Relaxed crystal structures

Sm4Al2O9 (P21/c), relaxed in r2SCAN:
{"group": "P2_1/c", "cell": {"a": 7.612, "b": 10.735, "c": 11.264, "beta": 109.17}, "sites": [["Sm", "4e", 0.5246, 0.1038, 0.7875], ["Sm", "4e", 0.0256, 0.0881, 0.8104], ["Sm", "4e", 0.3355, 0.1254, 0.4324], ["Sm", "4e", 0.8352, 0.1213, 0.412], ["Al", "4e", 0.221, 0.1886, 0.1283], ["Al", "4e", 0.6529, 0.1868, 0.1179], ["O", "4e", 0.784, 0.2246, 0.7474], ["O", "4e", 0.2317, 0.2281, 0.7655], ["O", "4e", 0.2153, 0.0303, 0.1597], ["O", "4e", 0.0779, 0.2355, 0.9805], ["O", "4e", 0.434, 0.2413, 0.1171], ["O", "4e", 0.64, 0.2293, 0.966], ["O", "4e", 0.701, 0.0332, 0.1722], ["O", "4e", 0.0773, 0.9952, 0.3933], ["O", "4e", 0.5654, 0.0086, 0.3949]]}

Sm2Al3O6N (P-421m), relaxed in r2SCAN:
{"group": "P-42_1m", "cell": {"a": 7.803, "c": 5.07}, "sites": [["Sm", "4e", 0.3437, 0.1563, 0.5119], ["Al", "2a", 0, 0, 0], ["Al", "4e", 0.1449, 0.3551, 0.9533], ["N", "2c", 0.5, 0, 0.1969], ["O", "4e", 0.1465, 0.3535, 0.3003], ["O", "8f", 0.101, 0.1532, 0.8015]]}

La2Al3O6N (P-421m), relaxed in r2SCAN:
{"group": "P-42_1m", "cell": {"a": 7.958, "c": 5.173}, "sites": [["La", "4e", 0.3415, 0.1585, 0.5056], ["Al", "2a", 0, 0, 0], ["Al", "4e", 0.143, 0.357, 0.9552], ["N", "2c", 0.5, 0, 0.1925], ["O", "4e", 0.1453, 0.3547, 0.2951], ["O", "8f", 0.0952, 0.1575, 0.8103]]}

AlHf6O9N3 (R3), relaxed in r2SCAN:
{"group": "R3", "cell": {"a": 9.301, "c": 8.627}, "sites": [["Al", "3a", 0, 0, -0.0039], ["Hf", "9b", 0.1251, 0.415, 0.0197], ["Hf", "9b", 0.8861, 0.6013, 0.9802], ["O", "9b", 0.1997, 0.0336, 0.1104], ["O", "9b", 0.8079, 0.9663, 0.8859], ["O", "9b", 0.149, 0.4518, 0.2746], ["N", "9b", 0.8545, 0.5527, 0.7297]]}

Yb2Al2O5 (Pnma), relaxed in r2SCAN:
{"group": "Pnma", "cell": {"a": 5.264, "b": 14.432, "c": 5.417}, "sites": [["Yb", "8d", 0.4981, 0.1113, 0.0205], ["Al", "4a", 0, 0, 0], ["Al", "4c", 0.9656, 0.25, 0.9373], ["O", "8d", 0.2457, 0.9897, 0.2545], ["O", "8d", 0.01, 0.1372, 0.053], ["O", "4c", 0.6377, 0.25, 0.8469]]}
